Relaxed structures from a DFT study of the aqueous oxidation of the Si-Si bond of SiH2(OH)-SiH2F (a cluster model of silicon) by H2O2; 3 further explicit waters, multistep oxidation

They can include metastable forms and fragments. Learned potentials proposed many of the starting structures.

The reactants' complex (1 F, 13 H, 6 O and 2 Si atoms, singlet), relaxed in B3LYP-D4 in a continuum of water:
22
pbc="F F F"
O 0.086 -0.157 -2.103
Si -0.484 1.364 -1.78
Si 1.107 2.7 -0.672
F 1.715 3.722 -1.835
O 0.309 1.148 1.283
O 1.302 0.268 1.839
O -0.985 -2.906 0.837
O -1.87 -0.356 1.545
O 1.211 -1.595 -0.106
H 0.515 -0.678 -1.378
H -0.807 1.954 -3.106
H -1.744 1.318 -0.988
H 0.562 3.641 0.333
H 2.317 1.995 -0.198
H -1.62 -1.271 1.281
H 1.397 -0.426 1.132
H -0.884 -3.518 1.585
H -1.513 -3.391 0.182
H -2.527 -0.076 0.889
H -0.541 0.621 1.379
H 0.492 -2.191 0.216
H 1.96 -2.166 -0.336

The products' complex (1 F, 13 H, 6 O and 2 Si atoms, singlet), relaxed in B3LYP-D4 in a continuum of water:
22
pbc="F F F"
O -0.519 1.82 0.463
Si -1.718 1.804 -0.654
Si -1.642 -1.29 -1.421
F -0.275 -1.47 -2.29
O 2.26 -0.906 -0.842
O -1.939 0.292 -1.273
O 1.353 -1.928 1.521
O 1.943 1.75 -0.432
O -0.493 -0.125 2.426
H 0.44 1.821 0.147
H -1.392 2.693 -1.789
H -2.963 2.193 0.034
H -2.71 -1.928 -2.207
H -1.382 -1.924 -0.118
H 1.595 -1.141 -1.51
H 2.117 0.781 -0.582
H 0.673 -1.297 1.87
H 0.879 -2.764 1.399
H 1.924 -1.314 -0.003
H 2.607 2.034 0.215
H -0.245 0.283 3.269
H -0.513 0.616 1.777

An intermediate (1 F, 13 H, 6 O and 2 Si atoms, singlet), relaxed in B3LYP-D4 in a continuum of water:
22
pbc="F F F"
O 1.825 -1.363 -0.132
Si 1.027 -1.066 -1.59
Si 0.201 1.132 -1.749
F -0.267 0.858 -3.409
O 0.53 1.509 0.115
O 1.913 1.328 0.51
O -3.168 0.119 0.649
O 0.193 -2.053 1.944
O -0.846 0.303 1.82
H 2.178 -0.534 0.251
H 1.956 -1.38 -2.714
H -0.059 -2.082 -1.652
H -1.192 1.471 -1.337
H 1.155 2.219 -2.098
H 0.703 -2.213 2.754
H 2.345 2.137 0.182
H -3.851 0.686 1.042
H -3.037 0.473 -0.247
H -1.766 0.222 1.401
H 0.863 -1.938 1.224
H -0.461 -0.641 1.92
H -0.244 0.814 1.115

An intermediate (1 F, 13 H, 6 O and 2 Si atoms, singlet), relaxed in B3LYP-D4 in a continuum of water:
22
pbc="F F F"
O 0.862 0.308 -2.047
Si 1.793 -0.2 -0.707
Si 1.62 0.835 1.369
F 0.581 0.262 2.538
O 0.372 -1.456 -0.496
O 0.659 -2.281 0.651
O -2.194 0.077 2.215
O -1.739 1.136 -1.92
O -2.009 -0.783 -0.227
H 1.311 1.002 -2.552
H 2.747 -1.34 -0.813
H 2.87 0.913 -0.938
H 1.195 2.253 1.199
H 2.951 0.849 2.038
H -0.996 -1.094 -0.318
H 0.99 -3.099 0.241
H -2.604 0.954 2.294
H -1.259 0.208 2.466
H -2.17 0.994 -2.777
H -0.79 0.88 -2.053
H -2.126 -0.418 0.716
H -2.065 0 -0.877
